Relaxed structures: amorphous Ta67Ga19Ba14 oxide

A learned potential made each cell by melting and quenching, and DFT then relaxed it at 0 K.

A cell of the glass, with its volume free (Ba5Ga6O69Ta22), relaxed in r2SCAN+rVV10:
102
Lattice="11.1001 0 0 0 11.1001 0 0 0 11.1001" pbc="T T T"
Ta 6.129 0.422 0.136
O 8.485 7.559 0.254
O 3.691 5.492 0.458
O 6.152 3.993 0.647
O 6.197 6.674 0.632
O 10.964 6.867 0.737
O 10.041 9.449 0.766
O 3.008 2.784 0.863
O 1.182 10.578 0.87
O 8.413 5.259 1.041
O 7.211 9.866 0.97
O 7.494 1.778 1.076
Ta 0.775 8.541 1.051
Ta 4.429 7.466 1.27
O 2.48 7.801 1.378
O 4.572 9.263 1.55
O 5.472 0.392 1.939
Ta 7.465 3.475 1.862
Ta 3.08 4.386 1.866
O 1.276 4.742 2.001
Ta 10.422 4.994 1.955
Ta 7.693 6.973 2.027
Ba 9.924 0.615 2.128
O 9.424 3.32 2.055
Ba 2.978 0.276 2.698
O 9.551 6.55 2.742
O 4.078 5.991 2.829
O 5.96 7.732 2.778
O 0.374 8.806 2.863
Ta 6.28 9.904 2.931
O 7.039 5.373 3.071
O 1.062 2.03 3.243
O 4.01 3.283 3.168
O 8.164 8.553 3.167
O 6.678 2.774 3.532
O 7.539 0.006 3.755
Ga 9.964 8.307 3.805
O 10.592 4.476 3.924
Ga 5.554 5.974 3.992
O 1.37 6.515 4.195
O 4.949 9.929 4.158
O 9.656 1.746 4.445
Ga 7.8 1.614 4.731
Ta 0.186 2.697 4.681
Ta 5.006 2.868 4.712
O 10.191 9.941 4.858
Ba 3.055 8.096 5.223
O 9.917 7.147 5.255
O 3.524 1.88 5.42
O 5.154 4.557 5.429
Ta 0.216 5.815 5.376
O 5.511 7.109 5.433
O 6.07 1.493 5.612
O 2.004 10.412 5.626
O 1.079 4.041 5.792
O 8.082 3.076 5.946
O 0.845 1.457 6.057
Ta 0.097 10.602 6.274
Ba 8.163 8.54 6.666
Ta 2.777 0.751 6.825
O 9.896 4.869 6.924
O 1.149 6.661 6.87
O 9.824 0.471 7.128
O 7.224 5.562 7.067
Ta 5.497 6.314 7.204
O 11.054 9.013 7.303
Ga 6.003 0.899 7.38
O 4.407 11.046 7.361
Ta 8.365 4.028 7.47
O 7.458 10.92 7.523
O 3.676 5.935 7.559
O 5.642 8.023 7.928
O 2.839 8.637 8.138
O 1.347 11.073 8.07
O 2.924 2.086 8.163
O 7.035 2.215 8.28
Ta 1.106 7.846 8.38
Ta 8.681 0.975 8.549
Ba 0.72 3.889 8.459
O 9.427 2.745 8.612
O 10.501 6.833 8.978
O 5.502 5.444 9.122
O 8.53 8.732 9.104
Ga 4.454 9.015 9.074
O 8.203 5.149 9.485
O 1.798 6.354 9.474
O 3.116 3.971 9.633
Ta 3.565 5.773 9.565
O 10.108 11.08 9.765
O 5.423 10.231 10.033
Ta 0.999 11.02 10.042
O 2.971 0.118 10.127
Ta 3.162 2.042 10.136
O 0.9 8.945 10.065
O 7.807 0.284 10.191
O 1.131 1.831 10.259
O 4.179 7.599 10.346
O 5.047 1.776 10.449
Ta 9.606 6.161 10.421
Ga 6.647 5.281 10.536
Ta 8.623 9.574 10.685
O 10.567 4.626 11.014

A cell of the glass, with its volume free (Ba4Ga6O68Ta22), relaxed in r2SCAN+rVV10:
100
Lattice="11.3383 0 0 0 11.3383 0 0 0 11.3383" pbc="T T T"
O 4.227 8.71 0.036
Ga 10.994 1.058 0.228
Ga 2.955 10.035 0.153
Ta 1.02 3.836 0.531
O 9.808 9.31 0.651
O 0.524 11.061 1.038
O 3.44 0.178 1.202
O 6.925 5.608 1.208
Ta 0.271 9.112 1.231
O 10.754 2.615 1.283
O 7.687 10.739 1.293
O 7.227 2.074 1.374
O 2.564 2.365 1.512
O 11.175 7.248 1.802
Ba 3.495 7.254 2.225
Ta 8.726 9.498 2.256
O 0.714 4.443 2.354
O 9.454 4.972 2.4
O 8.23 7.739 2.389
O 1.592 9.287 2.624
Ta 7.698 5.825 2.776
O 5.514 0.541 2.929
Ta 3.548 1.407 2.906
O 4.97 9.094 3.094
O 10.456 9.837 3.128
Ta 11.034 5.981 3.188
Ta 6.91 2.291 3.251
Ta 10.702 2.807 3.268
O 3.834 5.105 3.335
O 8.958 2.274 3.449
O 7.068 4.106 3.472
O 0.145 1.152 3.559
O 4.95 2.724 3.587
O 2.577 0.055 3.826
O 1.325 6.7 3.901
O 7.785 10.197 3.855
Ta 0.822 10.639 3.909
O 6.426 6.645 4.021
O 2.575 2.636 4.063
Ta 5.862 10.287 4.06
O 9.789 6.564 4.491
Ta 3.766 4.018 4.731
O 11.118 4.108 4.656
O 6.997 1.527 5.019
O 1.379 8.994 5.143
O 3.785 7.358 5.24
O 4.836 11.189 5.437
Ta 5.608 7.19 5.588
O 6.24 8.935 5.596
O 2.365 5.048 5.732
Ta 1.893 7.138 5.695
O 0.146 10.921 5.682
O 5.177 4.949 5.855
O 7.936 4.982 5.987
Ga 9.61 5.836 6.241
O 4.14 2.367 6.335
Ta 5.776 1.173 6.431
Ba 9.007 9.763 6.406
O 0.319 6.389 6.466
Ta 0.727 4.233 6.725
O 1.215 2.457 6.811
Ta 1.278 9.923 6.999
Ta 6.623 4.713 7.229
O 7.018 11.255 7.177
O 10.302 4.425 7.296
O 9.092 7.243 7.32
O 2.142 8.187 7.347
O 6.146 6.756 7.374
O 2.433 11.281 7.438
Ga 2.772 1.717 7.454
O 6.561 2.806 7.472
O 11.218 9.612 8.101
O 5.038 0.885 8.325
O 1.62 4.752 8.314
O 4.82 9.216 8.525
Ga 6.307 10.328 8.615
O 7.657 5.222 8.74
O 7.711 9.096 8.664
O 4.989 4.305 8.85
Ta 7.972 7.23 8.91
O 3.194 2.486 9.144
Ba 0.36 7.082 9.207
Ta 5.438 2.472 9.289
Ga 3.167 4.655 9.317
O 3.371 6.535 9.487
Ta 4.668 7.847 9.759
O 7.164 2.372 10.067
O 6.322 7.163 10.103
O 9.242 6.972 10.162
O 2.729 11.273 10.16
O 6.443 11.089 10.282
O 1.002 2.122 10.748
O 9.371 0.848 10.79
O 11.313 4.937 10.927
Ta 2.946 1.568 11.026
Ba 8.717 4.413 11.004
O 4.782 2.113 11.065
O 2.693 4.258 11.092
O 1.533 8.749 11.223
Ta 7.575 0.792 11.294

A cell of the glass, with its volume free (Ba5Ga6O69Ta22), relaxed in r2SCAN+rVV10:
102
Lattice="11.2416 0 0 0 11.2416 0 0 0 11.2416" pbc="T T T"
Ba 8.578 3.882 0.029
Ta 3.691 4.051 0.098
O 5.905 7.544 0.056
O 4.526 10.52 0.179
O 7.324 10.716 0.229
O 2.792 8.713 0.34
Ta 1.759 7.078 0.394
O 3.476 6.11 0.481
Ta 5.745 0.909 0.648
O 0.259 8.491 0.603
O 4.511 2.231 0.758
Ga 0.629 10.287 0.777
O 5.424 4.641 0.866
O 0.547 5.637 0.912
O 7.564 5.968 1.293
Ga 9.692 8.489 1.313
O 2.535 3.696 1.377
Ta 5.458 6.37 1.608
Ta 3.605 9.747 1.736
O 2.102 10.9 1.711
O 10.271 10.368 1.826
O 7.123 1.164 2.116
O 8.014 8.899 2.091
Ba 0.756 2.219 2.157
O 4.454 8.041 2.25
O 5.172 10.86 2.327
O 9.885 6.998 2.477
O 9.924 4.556 2.61
O 1.681 7.123 2.611
Ta 7.042 10.307 2.72
Ta 0.237 5.715 2.855
Ta 8.339 5.778 2.985
O 4.119 5.773 3.109
O 9.717 1.524 3.298
O 6.461 6.543 3.306
O 7.596 3.989 3.438
O 2.918 9.37 3.679
O 1.294 4.446 3.783
Ta 10.15 10.846 3.751
O 0.723 0.096 3.866
O 3.339 1.296 3.879
Ta 7.878 2.136 3.903
Ta 3.282 7.271 3.896
O 6.289 9.251 4.071
O 8.149 11.054 4.084
O 10.247 9.044 4.19
O 6.211 1.705 4.559
Ta 2.494 11.16 4.621
Ba 4.504 3.585 4.693
O 8.392 6.854 4.702
O 11.028 6.174 4.821
Ta 6.509 7.571 5.19
O 2.324 6.373 5.27
Ga 9.984 7.623 5.29
O 4.558 7.702 5.262
O 8.57 2.28 5.651
O 11.194 3.305 5.745
O 10.172 11.195 5.828
Ta 1.056 4.789 5.862
O 6.312 5.847 6.115
O 3.525 10.362 6.084
O 1.742 0.847 6.173
Ba 6.243 10.982 6.237
Ga 10.226 1.877 6.282
O 7.176 8.58 6.51
O 2.592 3.935 6.694
O 10.284 8.515 6.859
O 5.582 3.493 7.199
O 0.589 5.68 7.505
Ta 10.467 10.254 7.517
Ba 2.604 7.612 7.647
Ta 2.79 0.155 7.654
O 4.368 1.205 7.659
O 10.527 1.121 7.947
Ta 6.076 5.308 7.916
O 1.015 10.183 7.977
O 7.35 1.2 8.184
Ga 2.586 3.247 8.448
O 0.486 3.346 8.417
O 4.504 5.982 8.442
O 3.482 9.848 8.666
Ta 5.863 2.384 8.775
O 7.296 6.602 8.816
O 2.001 1.469 8.916
O 9.148 10.302 8.909
O 6.809 4.024 9.236
O 6.564 9.471 9.196
Ta 0.33 5.027 9.435
O 4.205 3.039 9.584
Ta 0.028 1.781 9.661
O 9.852 5.405 9.681
Ga 4.892 10.109 9.693
Ta 7.917 0.297 9.834
O 5.59 0.57 9.795
O 1.275 6.799 9.843
O 2.293 4.425 9.936
Ta 7.274 7.937 10.09
O 9.396 1.388 10.259
O 6.958 2.021 10.732
O 0.568 0.42 10.846
O 11.2 3.296 10.799
O 8.9 8.135 10.889

A cell of the glass, with its volume free (Ba4Ga7O67Ta21), relaxed in r2SCAN+rVV10:
99
Lattice="11.1063 0 0 0 11.1063 0 0 0 11.1063" pbc="T T T"
Ta 2.056 0.751 0.092
O 0.967 2.271 0.185
O 4.164 3.898 0.152
O 10.868 5.369 0.188
O 3.319 10.191 0.486
Ta 9.137 10.453 0.523
O 1.446 7.843 0.605
Ta 5.796 1.747 0.859
O 7.079 3.184 0.877
O 7.596 0.814 0.995
O 7.703 9.272 0.991
O 3.547 1.627 1.291
O 9.936 0.904 1.401
O 1.831 4.837 1.416
O 4.767 8.127 1.36
Ta 8.735 2.343 1.637
O 5.428 11.066 1.616
Ta 3.488 3.735 1.928
Ta 1.164 9.224 1.945
Ga 6.143 9.213 1.955
O 1.709 0.093 2.063
Ta 11.103 5.074 2.122
O 10.321 9.767 2.123
O 9.574 6.346 2.194
O 4.198 5.492 2.339
O 10.27 3.509 2.392
Ta 3.687 10.87 2.57
O 5.161 2.97 2.658
O 6.683 7.568 2.969
O 2.809 9.197 2.967
O 7.952 2.45 3.4
O 7.088 5.224 3.441
O 0.511 8.31 3.452
O 2.545 3.616 3.63
Ta 5.298 6.288 3.577
Ta 8.401 6.715 3.603
O 5.218 9.843 3.561
O 0.52 5.468 3.919
Ga 6.443 3.447 3.986
O 3.384 0.783 4.109
O 8.693 8.562 4.113
Ta 10.245 9.864 4.135
O 9.068 0.195 4.35
O 4.492 7.564 4.613
O 0.775 10.72 4.567
Ga 1.806 1.076 4.949
O 0.627 2.56 4.969
O 5.229 4.909 4.96
Ta 1.56 4.411 5.101
O 9.087 6.237 5.222
Ta 5.701 9.156 5.298
O 6.487 2.393 5.507
O 2.563 5.927 5.608
O 6.827 10.658 5.595
Ta 7.921 1.215 5.656
Ba 2.099 8.503 5.709
O 10.422 8.851 5.838
O 6.917 7.755 5.878
O 9.119 2.83 6.167
O 3.012 3.53 6.41
Ga 4.066 5.09 6.399
Ta 8.813 7.979 6.392
O 4.445 9.436 6.542
O 10.188 0.535 6.654
Ta 10.815 2.282 6.719
O 0.326 4.448 6.714
O 1.72 1.31 6.827
O 4.539 1.058 7.152
O 7.878 0.926 7.536
O 8.3 9.303 7.644
Ta 3.277 2.06 7.812
O 9.422 6.87 7.755
O 4.34 5.947 7.939
Ga 10.811 5.677 7.998
Ga 9.391 10.749 8.116
O 11.047 9.787 8.321
Ba 5.945 10.529 8.521
O 10.967 2.285 8.637
O 4.432 3.407 8.655
Ba 7.561 3.039 9.034
O 9.774 4.597 9.037
O 0.605 6.929 9.17
O 2.756 1.129 9.486
O 2.47 8.948 9.451
O 1.536 4.449 9.608
Ta 4.54 5.045 9.623
Ta 0.578 8.846 9.721
O 5.31 8.482 9.832
O 8.96 0.038 9.883
O 6.314 5.282 9.879
Ta 11.035 3.496 10.104
O 5.668 1.482 10.2
O 3.379 6.438 10.519
Ba 8.482 6.71 10.521
Ga 1.535 5.991 10.73
O 9.974 8.814 10.742
Ta 3.83 8.379 10.814
O 0.746 10.429 11.015
O 9.418 3.103 11.058

A cell of the glass, with its volume free (Ba5Ga6O69Ta22), relaxed in r2SCAN+rVV10:
102
Lattice="11.4412 0 0 0 11.4412 0 0 0 11.4412" pbc="T T T"
O 1.46 9.096 0.185
Ga 9.219 10.694 0.23
O 6.693 2.708 0.393
O 10.19 8.138 0.351
Ta 1.599 11.002 0.374
O 10.988 10.717 0.922
Ga 8.488 2.53 1.091
O 0.809 4.046 1.146
Ga 11.213 5.533 1.077
O 3.394 10.61 1.118
O 5.947 0.062 1.201
O 5.093 5.121 1.296
O 3.722 7.711 1.316
O 1.338 1.301 1.414
Ta 0.017 8.606 1.475
O 8.138 9.873 1.488
Ba 4.554 2.555 1.785
O 0.835 6.876 1.882
O 10.039 1.715 1.954
O 9.723 5.408 2.158
O 6.47 7.405 2.281
Ta 4.686 6.49 2.389
Ta 6.708 10.448 2.557
O 1.312 10.55 2.556
Ta 11.271 0.665 2.793
O 7.85 2.863 2.964
O 10.47 8.613 3.035
O 4.998 9.626 3.075
O 3.015 5.641 3.162
Ta 3.192 10.274 3.343
O 3.72 0.719 3.383
O 7.073 0.437 3.667
O 2.407 8.462 3.664
Ta 1.711 6.745 3.947
O 7.712 9.176 3.938
O 10.188 11.01 3.938
O 0.582 1.811 4.022
O 7.641 5.485 3.997
Ta 9.595 5.462 4.008
Ta 7.058 7.294 4.158
O 5.338 2.562 4.342
O 11.404 6.078 4.277
O 5.225 6.506 4.258
Ta 7.235 2.198 4.563
Ta 9.666 9.291 4.688
O 9.041 7.27 4.778
O 9.931 3.84 4.862
O 3.295 10.634 5.184
Ta 4.217 0.999 5.303
Ga 0.016 2.916 5.343
O 11.337 8.753 5.487
O 8.687 1.391 5.638
O 2.235 6.427 5.718
O 3.119 2.303 5.856
O 6.08 0.947 6.008
Ba 4.432 4.654 6
O 6.525 7.835 5.951
O 7.212 3.676 6.123
O 1.092 4.124 6.125
O 8.972 9.735 6.405
O 11.257 1.624 6.705
Ga 0.256 8.851 7.231
Ta 9.508 1.344 7.308
Ta 1.248 5.569 7.33
O 4.133 0.384 7.36
O 4.282 9.029 7.633
Ta 5.984 8.032 7.675
Ta 5.913 0.355 7.944
O 1.535 7.571 7.906
O 6.714 10.105 7.919
O 1.387 10.185 7.86
Ta 7.35 3.577 7.993
O 5.268 6.414 8.048
O 7.464 1.61 8.114
Ba 2.014 1.676 8.152
O 9.438 3.026 8.194
O 11.041 5.357 8.172
O 2.558 4.782 8.296
O 5.578 3.562 8.418
O 10.369 8.482 8.405
Ta 8.808 9.449 8.386
O 9.61 11.295 8.391
O 7.633 7.862 8.616
Ta 2.711 9.028 8.601
O 8.17 4.951 9.094
Ta 10.034 4.414 9.713
O 5.584 0.624 9.764
O 0.219 3.244 9.849
O 3.262 7.771 10.003
Ba 4.31 5.115 10.128
O 3.01 10.312 10.062
O 8.648 9.727 10.24
O 1.133 0.775 10.458
O 10.667 5.817 10.793
O 2.921 2.973 10.97
O 5.646 8.848 10.968
Ga 6.646 0.992 11.183
O 9.351 3.579 11.246
Ba 7.893 7.32 11.322
O 8.488 0.891 11.377
Ta 1.181 2.669 11.386
Ta 3.909 9.003 11.37

A cell of the glass, with its volume free (Ba4Ga6O68Ta22), relaxed in r2SCAN+rVV10:
100
Lattice="11.2261 0 0 0 11.2261 0 0 0 11.2261" pbc="T T T"
O 10.842 0.031 0.134
Ga 0.218 1.82 0.053
Ba 5.349 0.67 0.202
O 7.945 1.392 0.153
O 2.869 4.289 0.302
Ta 7.559 8.069 0.609
O 5.661 8.966 0.616
O 8.574 9.69 0.79
O 6.295 6.458 0.969
O 0.437 7.24 0.993
O 8.909 6.912 1.128
O 1.597 1.894 1.153
Ta 8.612 2.703 1.418
Ta 10.478 5.762 1.706
O 3.508 8.785 1.789
Ta 9.796 10.726 1.777
Ta 2.325 3.538 1.908
O 0.589 4.445 1.873
O 6.019 4.355 1.985
O 9.904 1.509 2.129
O 9.118 4.389 2.15
O 3.911 2.372 2.28
Ta 5.228 9.028 2.643
O 11.023 9.649 2.57
O 5.808 10.785 2.572
Ba 2.39 11.17 2.579
O 7.114 2.163 2.658
O 6.959 8.089 2.714
Ta 6.369 6.009 3.007
Ga 5.341 2.981 3.226
O 2.966 4.851 3.162
O 10.697 6.697 3.327
O 8.578 10.805 3.312
O 4.83 7.004 3.448
O 1.606 2.465 3.746
Ga 0.611 8.001 3.844
Ta 7.229 0.705 4.133
O 7.684 6.011 4.256
O 4.359 9.587 4.282
O 5.352 4.593 4.356
O 1.696 9.421 4.377
O 2.351 7.123 4.452
O 5.318 1.501 4.572
Ta 3.635 5.627 4.74
O 10.333 3.517 4.858
Ba 8.322 8.525 4.98
Ta 0.381 2.308 5.075
O 11.209 0.422 5.257
O 8.125 1.747 5.271
O 6.542 10.622 5.318
O 10.921 8.636 5.466
Ta 3.321 8.535 5.584
O 2.817 10.784 5.797
Ta 4.696 0.174 5.955
O 4.341 6.992 5.995
Ba 8.252 4.233 6.133
O 2.698 4.727 6.076
Ta 0.933 10.213 6.106
O 0.435 6.04 6.17
O 3.599 1.643 6.785
O 1.084 2.783 6.81
O 9.319 6.982 6.819
O 4.665 9.489 6.8
O 1.878 8.508 6.87
Ta 11.075 7.563 7.229
Ta 1.204 4.806 7.395
O 7.35 8.613 7.547
O 5.64 0.356 7.562
O 10.976 9.608 7.632
O 1.461 0.059 7.8
Ta 2.391 1.857 8.188
O 10.723 4.284 8.191
Ta 6.04 9.755 8.259
O 1.151 6.412 8.526
Ga 8.386 7.29 8.499
O 2.421 3.873 8.667
O 8.53 2.694 8.826
O 8.226 5.441 8.792
O 9.643 0.085 8.964
O 10.235 7.554 9.054
Ta 0.122 10.794 9.292
O 4.83 8.942 9.421
O 3.654 1.901 9.54
O 6.974 10.864 9.498
Ga 8.204 1.033 9.575
O 0.875 1.439 9.578
Ta 9.424 4.217 9.598
O 5.053 5.2 9.749
Ga 3.803 3.778 10.032
O 7.501 7.824 10.032
O 0.573 9.156 10.146
Ta 0.569 7.237 10.37
O 2.515 7.422 10.545
O 10.611 5.533 10.725
Ta 3.741 8.771 11.036
O 3.027 10.412 10.967
O 10.071 2.981 11.124
O 5.351 3.089 11.123
O 7.945 4.15 11.094
Ta 6.164 4.746 11.195
